Relaxed structures from a DFT study of these cases:
- BCl3 adsorbed on amorphous Al2O3 with 7.2 OH per nm²
- the reaction BCl3 → BCl2* + Cl* on amorphous Al2O3 with 7.2 OH per nm²
- the reaction O-H* + BCl3 → O-BCl2* + HCl on amorphous Al2O3 with 7.2 OH per nm²

They can include metastable forms and reference structures, such as a clean host or a free molecule. Learned potentials proposed many of the starting structures, and made any amorphous part.

A slab (Al36BCl3H14O61), relaxed in r2SCAN+rVV10 with the first 52 atoms held:
115
Lattice="10.3634 0 0 -0.0736 10.699 0 0 0 30" pbc="T T F"
H 0.559 4.656 6
H 9.607 0.713 6.198
H 5.632 10.403 6.731
O 0.467 5.129 6.828
O 9.748 10.666 6.761
H 9.216 6.821 7.071
O 5.081 10.394 7.52
H 5.85 3.325 7.611
H 1.074 0.032 7.696
O 8.667 6.339 7.703
O 9.895 2.857 7.856
O 7.309 9.059 7.923
O 7.394 1.112 8.008
O 5.21 2.731 8.013
O 2.407 3.369 8.13
Al 9.449 4.684 8.081
Al 1.776 5.05 8.104
O 2.843 6.349 8.106
Al 8.641 10.293 8.097
O 1.708 0.529 8.281
Al 1.059 2.227 8.485
Al 5.694 1.061 8.626
O 7.882 4.029 8.639
O 9.609 8.793 8.656
Al 8.473 2.212 8.85
Al 5.698 9.097 8.78
Al 8.071 7.672 8.858
O 3.776 9.044 9.201
Al 3.864 3.176 9.336
O 0.419 4.942 9.326
O 9.387 0.712 9.424
Al 3.141 7.388 9.432
O 4.031 1.361 9.509
O 6.329 7.542 9.528
Al 2.936 10.63 9.5
O 5.972 10.427 9.972
Al 6.879 4.149 10.114
O 0.801 2.328 10.245
O 5.134 4.168 10.174
Al 10.305 8.272 10.16
O 1.593 7.613 10.329
O 9.011 7.104 10.36
O 7.605 2.534 10.503
O 2.728 4.054 10.619
Al 0.226 0.58 10.739
O 4.096 6.629 10.674
Al 0.954 4.024 10.782
O 1.936 10.629 10.955
O 7.274 5.504 11.122
Al 5.875 6.843 11.183
O 9.971 9.604 11.252
Al 4.009 4.947 11.604
Al 5.877 10.12 11.639
Al 8.893 5.937 11.704
O 10.07 4.567 11.958
Al 8.013 1.804 12.094
Al 1.99 7.283 12.081
O 9.734 1.309 12.204
O 6.363 8.449 12.188
O 4.38 10.551 12.491
O 6.879 0.541 12.58
O 2.466 5.651 12.558
O 5.236 5.968 12.616
O 0.282 7.441 12.682
Al 2.548 10.401 12.689
O 4.479 3.603 12.818
Al 10.098 9.147 12.902
O 2.754 8.53 13.066
O 7.608 3.079 13.222
O 2.285 1.465 13.259
O 8.628 5.938 13.514
O 0.895 10.24 13.526
Al 0.395 1.225 13.725
Al 3.497 2.539 13.808
Al 5.999 3.344 13.809
Al 9.714 4.388 13.826
Al 7.066 8.518 13.863
Al 5.343 0.23 14.039
O 8.815 8.626 13.956
O 0.144 2.889 14.346
Al 2.258 5.406 14.288
Al 5.136 6.154 14.319
O 5.057 1.911 14.497
Al 9.961 7.075 14.48
O 0.563 5.54 14.572
O 2.597 3.734 14.81
O 6.492 7.156 14.791
O 6.596 9.981 14.792
O 9.367 0.825 14.904
O 6.038 4.73 14.926
O 3.494 6.551 14.864
Al 2.862 8.351 14.945
O 3.847 10.032 14.883
H 1.688 3.343 14.956
Al 7.641 5.663 15.099
O 0.995 8.077 15.198
O 8.636 4.191 15.373
Al 9.114 2.497 15.596
Al 8.014 10.617 15.689
H 3.819 10.157 15.85
O 8.852 6.774 15.945
H 0.814 8.494 16.05
O 7.618 1.587 16.309
H 8.577 7.622 16.365
Cl 1.81 1.028 16.526
O 3.138 8.578 16.671
O 8.436 9.374 16.813
H 7.003 1.865 16.988
O 10.106 2.717 17.15
H 3.023 7.875 17.307
H 10.212 3.647 17.392
H 8.963 9.648 17.572
B 0.764 1.882 17.841
Cl 10.269 0.596 18.856
Cl 1.792 3.007 18.856

A slab (Al36BCl3H14O61), relaxed in r2SCAN+rVV10 with the first 52 atoms held:
115
Lattice="10.3634 0 0 -0.0736 10.699 0 0 0 30" pbc="T T F"
H 0.559 4.656 6
H 9.607 0.713 6.198
H 5.632 10.403 6.731
O 0.467 5.129 6.828
O 9.748 10.666 6.761
H 9.216 6.821 7.071
O 5.081 10.394 7.52
H 5.85 3.325 7.611
H 1.074 0.032 7.696
O 8.667 6.339 7.703
O 9.895 2.857 7.856
O 7.309 9.059 7.923
O 7.394 1.112 8.008
O 5.21 2.731 8.013
O 2.407 3.369 8.13
Al 9.449 4.684 8.081
Al 1.776 5.05 8.104
O 2.843 6.349 8.106
Al 8.641 10.293 8.097
O 1.708 0.529 8.281
Al 1.059 2.227 8.485
Al 5.694 1.061 8.626
O 7.882 4.029 8.639
O 9.609 8.793 8.656
Al 8.473 2.212 8.85
Al 5.698 9.097 8.78
Al 8.071 7.672 8.858
O 3.776 9.044 9.201
Al 3.864 3.176 9.336
O 0.419 4.942 9.326
O 9.387 0.712 9.424
Al 3.141 7.388 9.432
O 4.031 1.361 9.509
O 6.329 7.542 9.528
Al 2.936 10.63 9.5
O 5.972 10.427 9.972
Al 6.879 4.149 10.114
O 0.801 2.328 10.245
O 5.134 4.168 10.174
Al 10.305 8.272 10.16
O 1.593 7.613 10.329
O 9.011 7.104 10.36
O 7.605 2.534 10.503
O 2.728 4.054 10.619
Al 0.226 0.58 10.739
O 4.096 6.629 10.674
Al 0.954 4.024 10.782
O 1.936 10.629 10.955
O 7.274 5.504 11.122
Al 5.875 6.843 11.183
O 9.971 9.604 11.252
Al 4.009 4.947 11.604
Al 5.889 10.112 11.639
Al 8.891 5.934 11.705
O 10.065 4.556 11.957
Al 8.011 1.817 12.092
Al 1.989 7.263 12.076
O 9.741 1.322 12.22
O 6.382 8.448 12.198
O 4.389 10.528 12.503
O 6.883 0.547 12.577
O 2.491 5.656 12.58
O 5.231 5.978 12.623
O 0.28 7.428 12.664
Al 2.551 10.413 12.677
O 4.515 3.568 12.77
Al 10.103 9.125 12.893
O 2.743 8.542 13.039
O 7.613 3.118 13.173
O 2.318 1.425 13.331
O 8.625 5.934 13.514
O 0.882 10.229 13.536
Al 0.395 1.212 13.729
Al 3.498 2.59 13.843
Al 6.008 3.334 13.79
Al 9.701 4.381 13.824
Al 7.082 8.512 13.882
Al 5.372 0.235 14.024
O 8.834 8.62 13.964
O 0.328 2.931 14.317
Al 2.281 5.355 14.323
Al 5.141 6.147 14.326
O 5.07 1.898 14.495
O 0.569 5.543 14.543
Al 9.973 7.059 14.48
H 1.247 3.253 14.674
O 2.66 3.755 14.81
O 6.494 7.152 14.808
O 6.632 10 14.789
O 6.049 4.722 14.919
O 3.497 6.603 14.892
Al 2.855 8.346 14.872
O 3.898 9.906 14.936
O 9.408 0.944 14.962
Al 7.653 5.631 15.1
O 1.024 8.079 15.199
O 8.659 4.137 15.329
Al 8.038 10.672 15.689
Al 9.163 2.534 15.91
O 8.86 6.75 15.937
H 0.75 8.694 15.903
H 4.014 10.175 15.873
O 7.599 1.574 16.391
H 8.577 7.589 16.36
O 3.09 8.351 16.818
O 8.482 9.398 16.774
H 6.976 1.763 17.094
H 3.081 7.469 17.21
O 10.15 2.72 17.281
Cl 1.347 10.393 17.27
H 9.071 9.575 17.512
H 0.322 2.041 17.686
B 2.84 9.373 17.856
Cl 4.31 10.539 17.918
Cl 2.53 8.57 19.447

A slab (Al36BCl3H14O61), relaxed in r2SCAN+rVV10 with the first 52 atoms held:
115
Lattice="10.3634 0 0 -0.0736 10.699 0 0 0 30" pbc="T T F"
H 0.559 4.656 6
H 9.607 0.713 6.198
H 5.632 10.403 6.731
O 0.467 5.129 6.828
O 9.748 10.666 6.761
H 9.216 6.821 7.071
O 5.081 10.394 7.52
H 5.85 3.325 7.611
H 1.074 0.032 7.696
O 8.667 6.339 7.703
O 9.895 2.857 7.856
O 7.309 9.059 7.923
O 7.394 1.112 8.008
O 5.21 2.731 8.013
O 2.407 3.369 8.13
Al 9.449 4.684 8.081
Al 1.776 5.05 8.104
O 2.843 6.349 8.106
Al 8.641 10.293 8.097
O 1.708 0.529 8.281
Al 1.059 2.227 8.485
Al 5.694 1.061 8.626
O 7.882 4.029 8.639
O 9.609 8.793 8.656
Al 8.473 2.212 8.85
Al 5.698 9.097 8.78
Al 8.071 7.672 8.858
O 3.776 9.044 9.201
Al 3.864 3.176 9.336
O 0.419 4.942 9.326
O 9.387 0.712 9.424
Al 3.141 7.388 9.432
O 4.031 1.361 9.509
O 6.329 7.542 9.528
Al 2.936 10.63 9.5
O 5.972 10.427 9.972
Al 6.879 4.149 10.114
O 0.801 2.328 10.245
O 5.134 4.168 10.174
Al 10.305 8.272 10.16
O 1.593 7.613 10.329
O 9.011 7.104 10.36
O 7.605 2.534 10.503
O 2.728 4.054 10.619
Al 0.226 0.58 10.739
O 4.096 6.629 10.674
Al 0.954 4.024 10.782
O 1.936 10.629 10.955
O 7.274 5.504 11.122
Al 5.875 6.843 11.183
O 9.971 9.604 11.252
Al 4.009 4.947 11.604
Al 5.886 10.114 11.64
Al 8.891 5.934 11.706
O 10.066 4.556 11.959
Al 8.011 1.817 12.093
Al 1.989 7.265 12.076
O 9.742 1.326 12.215
O 6.378 8.447 12.195
O 4.386 10.528 12.503
O 6.882 0.548 12.576
O 2.488 5.656 12.577
O 5.232 5.976 12.621
O 0.28 7.427 12.667
Al 2.548 10.414 12.679
O 4.509 3.571 12.776
Al 10.101 9.125 12.893
O 2.741 8.542 13.041
O 7.612 3.118 13.177
O 2.312 1.428 13.332
O 8.626 5.934 13.515
O 0.877 10.23 13.537
Al 0.386 1.211 13.731
Al 3.493 2.588 13.846
Al 6.005 3.331 13.792
Al 9.699 4.38 13.824
Al 7.078 8.509 13.878
Al 5.364 0.23 14.029
O 8.831 8.616 13.962
O 0.323 2.929 14.328
Al 2.281 5.355 14.317
Al 5.141 6.143 14.323
O 5.065 1.897 14.494
Al 9.974 7.062 14.484
O 0.569 5.541 14.551
H 1.252 3.251 14.666
O 2.65 3.753 14.815
O 6.494 7.149 14.805
O 6.625 9.991 14.786
O 9.375 0.947 14.934
O 6.048 4.72 14.919
O 3.498 6.596 14.886
Al 2.854 8.345 14.876
O 3.892 9.911 14.935
Al 7.651 5.635 15.098
O 1.022 8.082 15.203
O 8.659 4.141 15.332
Al 8.032 10.662 15.685
Al 9.124 2.52 15.899
O 8.86 6.75 15.941
H 0.759 8.692 15.917
H 4.011 10.175 15.875
O 7.571 1.561 16.379
H 8.583 7.592 16.364
O 3.112 8.327 16.802
O 8.503 9.398 16.768
H 6.992 1.728 17.125
H 3.205 7.452 17.193
O 10.057 2.486 17.322
Cl 1.415 10.39 17.29
H 9.088 9.603 17.501
H 0.274 3.184 17.615
B 2.867 9.348 17.848
Cl 4.379 10.481 17.919
Cl 2.577 8.517 19.436

A slab (Al36BCl3H14O61), relaxed in r2SCAN+rVV10 with the first 52 atoms held:
115
Lattice="10.3634 0 0 -0.0736 10.699 0 0 0 30" pbc="T T F"
H 0.559 4.656 6
H 9.607 0.713 6.198
H 5.632 10.403 6.731
O 0.467 5.129 6.828
O 9.748 10.666 6.761
H 9.216 6.821 7.071
O 5.081 10.394 7.52
H 5.85 3.325 7.611
H 1.074 0.032 7.696
O 8.667 6.339 7.703
O 9.895 2.857 7.856
O 7.309 9.059 7.923
O 7.394 1.112 8.008
O 5.21 2.731 8.013
O 2.407 3.369 8.13
Al 9.449 4.684 8.081
Al 1.776 5.05 8.104
O 2.843 6.349 8.106
Al 8.641 10.293 8.097
O 1.708 0.529 8.281
Al 1.059 2.227 8.485
Al 5.694 1.061 8.626
O 7.882 4.029 8.639
O 9.609 8.793 8.656
Al 8.473 2.212 8.85
Al 5.698 9.097 8.78
Al 8.071 7.672 8.858
O 3.776 9.044 9.201
Al 3.864 3.176 9.336
O 0.419 4.942 9.326
O 9.387 0.712 9.424
Al 3.141 7.388 9.432
O 4.031 1.361 9.509
O 6.329 7.542 9.528
Al 2.936 10.63 9.5
O 5.972 10.427 9.972
Al 6.879 4.149 10.114
O 0.801 2.328 10.245
O 5.134 4.168 10.174
Al 10.305 8.272 10.16
O 1.593 7.613 10.329
O 9.011 7.104 10.36
O 7.605 2.534 10.503
O 2.728 4.054 10.619
Al 0.226 0.58 10.739
O 4.096 6.629 10.674
Al 0.954 4.024 10.782
O 1.936 10.629 10.955
O 7.274 5.504 11.122
Al 5.875 6.843 11.183
O 9.971 9.604 11.252
Al 4.009 4.947 11.604
Al 5.897 10.117 11.641
Al 8.888 5.931 11.701
O 10.062 4.555 11.956
Al 8.015 1.817 12.092
Al 1.987 7.261 12.073
O 9.745 1.323 12.216
O 6.376 8.445 12.194
O 4.395 10.524 12.497
O 6.898 0.544 12.578
O 2.487 5.655 12.582
O 5.233 5.974 12.618
O 0.283 7.439 12.68
Al 2.556 10.411 12.694
O 4.514 3.571 12.772
Al 10.092 9.137 12.895
O 2.74 8.531 13.037
O 7.617 3.119 13.178
O 2.306 1.436 13.325
O 8.62 5.934 13.509
O 0.883 10.225 13.543
Al 0.388 1.206 13.729
Al 3.485 2.601 13.837
Al 6.007 3.329 13.793
Al 9.687 4.374 13.819
Al 7.069 8.513 13.877
Al 5.333 0.232 14.041
O 8.819 8.623 13.953
O 0.312 2.923 14.33
Al 2.274 5.366 14.326
Al 5.141 6.141 14.319
O 5.053 1.902 14.497
O 0.556 5.527 14.543
Al 9.971 7.058 14.463
H 1.234 3.251 14.672
O 2.648 3.762 14.814
O 6.49 7.151 14.807
O 6.589 9.988 14.792
O 9.371 0.938 14.928
O 6.049 4.72 14.918
O 3.507 6.607 14.889
Al 2.826 8.351 14.867
O 3.77 9.995 14.886
Al 7.651 5.638 15.098
O 1.03 8.052 15.223
O 8.655 4.142 15.335
H 3.535 10.419 15.74
Al 8.019 10.662 15.678
Al 9.134 2.517 15.886
O 8.863 6.759 15.93
H 0.849 8.143 16.183
H 8.576 7.606 16.342
O 7.568 1.571 16.369
O 3.147 8.365 16.789
O 8.439 9.396 16.773
H 3.53 7.538 17.106
H 7.044 1.733 17.155
Cl 2.291 0.146 17.333
O 10.102 2.486 17.288
H 9.138 9.525 17.422
H 0.168 3.255 17.655
B 2.541 9.107 17.924
Cl 0.876 8.298 18.32
Cl 3.649 9.032 19.359

A slab (Al36BCl3H14O61), relaxed in r2SCAN+rVV10 with the first 52 atoms held:
115
Lattice="10.3634 0 0 -0.0736 10.699 0 0 0 30" pbc="T T F"
H 0.559 4.656 6
H 9.607 0.713 6.198
H 5.632 10.403 6.731
O 0.467 5.129 6.828
O 9.748 10.666 6.761
H 9.216 6.821 7.071
O 5.081 10.394 7.52
H 5.85 3.325 7.611
H 1.074 0.032 7.696
O 8.667 6.339 7.703
O 9.895 2.857 7.856
O 7.309 9.059 7.923
O 7.394 1.112 8.008
O 5.21 2.731 8.013
O 2.407 3.369 8.13
Al 9.449 4.684 8.081
Al 1.776 5.05 8.104
O 2.843 6.349 8.106
Al 8.641 10.293 8.097
O 1.708 0.529 8.281
Al 1.059 2.227 8.485
Al 5.694 1.061 8.626
O 7.882 4.029 8.639
O 9.609 8.793 8.656
Al 8.473 2.212 8.85
Al 5.698 9.097 8.78
Al 8.071 7.672 8.858
O 3.776 9.044 9.201
Al 3.864 3.176 9.336
O 0.419 4.942 9.326
O 9.387 0.712 9.424
Al 3.141 7.388 9.432
O 4.031 1.361 9.509
O 6.329 7.542 9.528
Al 2.936 10.63 9.5
O 5.972 10.427 9.972
Al 6.879 4.149 10.114
O 0.801 2.328 10.245
O 5.134 4.168 10.174
Al 10.305 8.272 10.16
O 1.593 7.613 10.329
O 9.011 7.104 10.36
O 7.605 2.534 10.503
O 2.728 4.054 10.619
Al 0.226 0.58 10.739
O 4.096 6.629 10.674
Al 0.954 4.024 10.782
O 1.936 10.629 10.955
O 7.274 5.504 11.122
Al 5.875 6.843 11.183
O 9.971 9.604 11.252
Al 4.009 4.947 11.604
Al 5.897 10.113 11.639
Al 8.888 5.93 11.702
O 10.063 4.554 11.955
Al 8.013 1.818 12.092
Al 1.988 7.26 12.074
O 9.743 1.321 12.219
O 6.38 8.445 12.195
O 4.396 10.525 12.491
O 6.89 0.547 12.579
O 2.492 5.657 12.587
O 5.233 5.976 12.621
O 0.283 7.439 12.676
Al 2.559 10.411 12.691
O 4.518 3.569 12.767
Al 10.095 9.137 12.894
O 2.739 8.533 13.035
O 7.616 3.119 13.175
O 2.311 1.435 13.326
O 8.62 5.933 13.509
O 0.886 10.225 13.541
Al 0.394 1.207 13.729
Al 3.488 2.603 13.835
Al 6.008 3.334 13.791
Al 9.693 4.374 13.822
Al 7.072 8.513 13.881
Al 5.351 0.24 14.024
O 8.822 8.624 13.953
O 0.318 2.923 14.33
Al 2.276 5.369 14.334
Al 5.142 6.146 14.322
O 5.057 1.904 14.496
O 0.558 5.531 14.537
Al 9.969 7.056 14.46
H 1.235 3.254 14.682
O 2.657 3.764 14.81
O 6.491 7.152 14.811
O 6.597 9.993 14.791
O 9.394 0.934 14.947
O 6.049 4.722 14.919
O 3.508 6.617 14.898
Al 2.825 8.355 14.864
O 3.79 9.986 14.882
Al 7.655 5.632 15.101
O 1.027 8.053 15.219
O 8.658 4.137 15.332
H 3.57 10.416 15.732
Al 8.022 10.669 15.68
Al 9.16 2.526 15.898
O 8.863 6.76 15.927
H 0.843 8.14 16.178
H 8.567 7.603 16.338
O 7.583 1.579 16.371
O 3.108 8.4 16.804
O 8.424 9.401 16.779
H 7.014 1.765 17.119
H 3.51 7.589 17.139
Cl 2.247 0.197 17.28
O 10.147 2.683 17.275
H 9.142 9.493 17.413
H 0.231 1.965 17.719
B 2.492 9.156 17.92
Cl 0.829 8.37 18.327
Cl 3.592 9.135 19.361

A slab (Al36H14O61), relaxed in r2SCAN+rVV10 with the first 52 atoms held:
111
Lattice="10.3634 0 0 -0.0736 10.699 0 0 0 30" pbc="T T F"
H 0.559 4.656 6
H 9.607 0.713 6.199
H 5.632 10.403 6.731
O 0.467 5.129 6.829
O 9.748 10.666 6.761
H 9.216 6.821 7.071
O 5.081 10.394 7.52
H 5.85 3.325 7.611
H 1.074 0.032 7.696
O 8.667 6.339 7.703
O 9.895 2.857 7.856
O 7.309 9.059 7.923
O 7.394 1.112 8.008
O 5.21 2.731 8.013
O 2.407 3.369 8.13
Al 9.449 4.684 8.081
Al 1.776 5.05 8.104
O 2.843 6.349 8.106
Al 8.641 10.293 8.097
O 1.708 0.529 8.281
Al 1.059 2.227 8.485
Al 5.694 1.061 8.626
O 7.882 4.029 8.639
O 9.609 8.793 8.656
Al 8.473 2.212 8.85
Al 5.698 9.097 8.78
Al 8.071 7.672 8.858
O 3.776 9.044 9.201
Al 3.864 3.176 9.336
O 0.419 4.942 9.326
O 9.387 0.712 9.424
Al 3.141 7.388 9.432
O 4.031 1.361 9.509
O 6.329 7.542 9.528
Al 2.936 10.63 9.5
O 5.972 10.427 9.972
Al 6.879 4.149 10.114
O 0.801 2.328 10.245
O 5.134 4.168 10.174
Al 10.305 8.272 10.16
O 1.593 7.613 10.329
O 9.011 7.104 10.36
O 7.605 2.534 10.503
O 2.728 4.054 10.619
Al 0.226 0.58 10.739
O 4.096 6.629 10.674
Al 0.954 4.024 10.781
O 1.936 10.629 10.955
O 7.274 5.504 11.122
Al 5.875 6.843 11.183
O 9.971 9.604 11.252
Al 4.009 4.947 11.604
Al 5.879 10.121 11.641
Al 8.893 5.927 11.705
O 10.07 4.555 11.959
Al 8.005 1.816 12.093
Al 1.992 7.279 12.08
O 9.727 1.315 12.201
O 6.366 8.451 12.192
O 4.38 10.545 12.501
O 6.874 0.551 12.583
O 2.478 5.653 12.565
O 5.236 5.974 12.619
O 0.284 7.437 12.673
Al 2.545 10.401 12.687
O 4.49 3.604 12.812
Al 10.099 9.14 12.902
O 2.75 8.532 13.068
O 7.601 3.117 13.178
O 2.296 1.445 13.297
O 8.629 5.93 13.513
O 0.889 10.241 13.525
Al 0.37 1.227 13.716
Al 3.502 2.55 13.796
Al 6.011 3.339 13.813
Al 9.708 4.351 13.836
Al 7.071 8.513 13.87
Al 5.352 0.231 14.042
O 8.82 8.613 13.954
Al 2.261 5.397 14.296
Al 5.145 6.151 14.322
O 0.217 2.889 14.364
O 5.052 1.911 14.498
Al 9.956 7.052 14.457
O 0.563 5.528 14.554
H 1.621 3.34 14.844
O 2.579 3.715 14.805
O 6.501 7.15 14.802
O 6.612 9.984 14.791
O 9.412 0.84 14.935
O 6.038 4.725 14.934
O 3.501 6.552 14.883
Al 2.853 8.346 14.936
O 3.875 10.004 14.908
Al 7.656 5.632 15.1
O 0.993 8.055 15.178
O 8.651 4.16 15.357
Al 8.021 10.665 15.682
Al 9.238 2.509 15.773
O 8.861 6.761 15.945
H 3.891 10.079 15.879
H 0.852 8.352 16.085
O 7.585 1.608 16.27
H 8.563 7.604 16.346
O 3.038 8.595 16.691
O 8.408 9.427 16.837
H 7.034 1.854 17.013
O 10.128 2.42 17.25
H 3.087 7.847 17.283
H 8.969 9.662 17.577
H 0 3.216 17.722

A slab (Al36H14O61), relaxed in r2SCAN+rVV10 with the first 52 atoms held:
111
Lattice="10.3634 0 0 -0.0736 10.699 0 0 0 30" pbc="T T F"
H 0.559 4.656 6
H 9.607 0.713 6.198
H 5.632 10.403 6.731
O 0.467 5.129 6.828
O 9.748 10.666 6.761
H 9.216 6.821 7.071
O 5.081 10.394 7.52
H 5.85 3.325 7.611
H 1.074 0.032 7.696
O 8.667 6.339 7.703
O 9.895 2.857 7.856
O 7.309 9.059 7.923
O 7.394 1.112 8.008
O 5.21 2.731 8.013
O 2.407 3.369 8.13
Al 9.449 4.684 8.081
Al 1.776 5.05 8.104
O 2.843 6.349 8.106
Al 8.641 10.293 8.097
O 1.708 0.529 8.281
Al 1.059 2.227 8.485
Al 5.694 1.061 8.626
O 7.882 4.029 8.639
O 9.609 8.793 8.656
Al 8.473 2.212 8.85
Al 5.698 9.097 8.78
Al 8.071 7.672 8.858
O 3.776 9.044 9.201
Al 3.864 3.176 9.336
O 0.419 4.942 9.326
O 9.387 0.712 9.424
Al 3.141 7.388 9.432
O 4.031 1.361 9.509
O 6.329 7.542 9.528
Al 2.936 10.63 9.5
O 5.972 10.427 9.972
Al 6.879 4.149 10.114
O 0.801 2.328 10.245
O 5.134 4.168 10.174
Al 10.305 8.272 10.16
O 1.593 7.613 10.329
O 9.011 7.104 10.36
O 7.605 2.534 10.503
O 2.728 4.054 10.619
Al 0.226 0.58 10.739
O 4.096 6.629 10.674
Al 0.954 4.024 10.782
O 1.936 10.629 10.955
O 7.274 5.504 11.122
Al 5.875 6.843 11.183
O 9.971 9.604 11.252
Al 4.009 4.947 11.604
Al 5.878 10.121 11.641
Al 8.893 5.928 11.705
O 10.069 4.555 11.958
Al 8.005 1.817 12.093
Al 1.992 7.278 12.08
O 9.726 1.315 12.201
O 6.366 8.452 12.194
O 4.379 10.545 12.5
O 6.87 0.554 12.585
O 2.478 5.652 12.567
O 5.235 5.974 12.619
O 0.283 7.436 12.673
Al 2.546 10.4 12.686
O 4.49 3.604 12.811
Al 10.099 9.14 12.902
O 2.749 8.531 13.067
O 7.602 3.12 13.176
O 2.298 1.443 13.296
O 8.628 5.93 13.514
O 0.889 10.241 13.525
Al 0.371 1.226 13.716
Al 3.503 2.55 13.797
Al 6.011 3.342 13.811
Al 9.705 4.349 13.834
Al 7.072 8.515 13.872
Al 5.358 0.234 14.038
O 8.82 8.613 13.955
Al 2.26 5.395 14.298
Al 5.145 6.152 14.322
O 0.223 2.89 14.362
O 5.055 1.912 14.497
Al 9.957 7.052 14.458
O 0.561 5.526 14.555
H 1.611 3.336 14.826
O 2.576 3.713 14.804
O 6.5 7.151 14.803
O 6.616 9.988 14.792
O 9.409 0.844 14.93
O 6.039 4.726 14.933
O 3.501 6.55 14.884
Al 2.855 8.346 14.934
O 3.882 10.001 14.906
Al 7.656 5.632 15.101
O 0.995 8.053 15.178
O 8.651 4.157 15.355
Al 8.026 10.664 15.684
Al 9.244 2.51 15.779
O 8.86 6.762 15.945
H 3.903 10.068 15.877
H 0.86 8.34 16.09
O 7.606 1.603 16.298
H 8.564 7.606 16.346
O 3.04 8.596 16.69
O 8.412 9.42 16.834
H 7.064 1.847 17.048
O 10.147 2.432 17.248
H 3.108 7.848 17.281
H 0.164 3.226 17.618
H 8.961 9.652 17.586

A slab (Al36BCl2H13O61), relaxed in r2SCAN+rVV10 with the first 52 atoms held:
113
Lattice="10.3634 0 0 -0.0736 10.699 0 0 0 30" pbc="T T F"
H 0.559 4.656 6
H 9.607 0.713 6.198
H 5.632 10.403 6.731
O 0.467 5.129 6.828
O 9.748 10.666 6.761
H 9.216 6.821 7.071
O 5.081 10.394 7.52
H 5.85 3.325 7.611
H 1.074 0.032 7.696
O 8.667 6.339 7.703
O 9.895 2.857 7.856
O 7.309 9.059 7.923
O 7.394 1.112 8.008
O 5.21 2.731 8.013
O 2.407 3.369 8.13
Al 9.449 4.684 8.081
Al 1.776 5.05 8.104
O 2.843 6.349 8.106
Al 8.641 10.293 8.097
O 1.708 0.529 8.281
Al 1.059 2.227 8.485
Al 5.694 1.061 8.626
O 7.882 4.029 8.639
O 9.609 8.793 8.656
Al 8.473 2.212 8.85
Al 5.698 9.097 8.78
Al 8.071 7.672 8.858
O 3.776 9.044 9.201
Al 3.864 3.176 9.336
O 0.419 4.942 9.326
O 9.387 0.712 9.424
Al 3.141 7.388 9.432
O 4.031 1.361 9.509
O 6.329 7.542 9.528
Al 2.936 10.63 9.5
O 5.972 10.427 9.972
Al 6.879 4.149 10.114
O 0.801 2.328 10.245
O 5.134 4.168 10.174
Al 10.305 8.272 10.16
O 1.593 7.613 10.329
O 9.011 7.104 10.36
O 7.605 2.534 10.503
O 2.728 4.054 10.619
Al 0.226 0.58 10.739
O 4.096 6.629 10.674
Al 0.954 4.024 10.782
O 1.936 10.629 10.955
O 7.274 5.504 11.122
Al 5.875 6.843 11.183
O 9.971 9.604 11.252
Al 4.009 4.947 11.604
Al 5.876 10.118 11.641
Al 8.892 5.93 11.706
O 10.07 4.556 11.958
Al 8.002 1.81 12.09
Al 1.992 7.278 12.081
O 9.727 1.314 12.2
O 6.366 8.451 12.196
O 4.38 10.549 12.499
O 6.875 0.543 12.583
O 2.479 5.652 12.569
O 5.236 5.973 12.619
O 0.284 7.437 12.673
Al 2.548 10.399 12.686
O 4.486 3.604 12.81
Al 10.099 9.139 12.902
O 2.751 8.533 13.066
O 7.595 3.103 13.181
O 2.295 1.447 13.298
O 8.63 5.935 13.513
O 0.892 10.24 13.522
Al 0.377 1.224 13.709
Al 3.505 2.548 13.799
Al 6.007 3.346 13.81
Al 9.715 4.361 13.83
Al 7.074 8.519 13.875
Al 5.36 0.234 14.041
O 8.822 8.618 13.96
Al 2.265 5.402 14.302
Al 5.147 6.157 14.322
O 0.203 2.882 14.366
O 5.058 1.913 14.496
Al 9.958 7.053 14.463
O 0.565 5.527 14.554
O 2.59 3.719 14.811
O 6.501 7.155 14.802
O 6.622 9.995 14.798
O 9.417 0.829 14.936
H 1.644 3.347 14.882
O 6.038 4.729 14.929
O 3.504 6.558 14.881
Al 2.855 8.348 14.937
O 3.886 10.004 14.904
Al 7.653 5.635 15.107
O 0.996 8.053 15.179
O 8.644 4.158 15.336
Al 9.213 2.507 15.712
Al 8.033 10.65 15.702
O 8.863 6.756 15.943
H 3.903 10.067 15.877
H 0.867 8.328 16.096
O 7.647 1.599 16.333
H 8.572 7.594 16.36
O 3.037 8.61 16.687
O 8.421 9.396 16.834
H 7.133 1.898 17.087
O 10.192 2.581 17.18
H 3.096 7.879 17.299
H 8.853 9.594 17.665
B 9.987 3.157 18.332
Cl 8.339 3.684 18.851
Cl 0.926 3.459 19.494
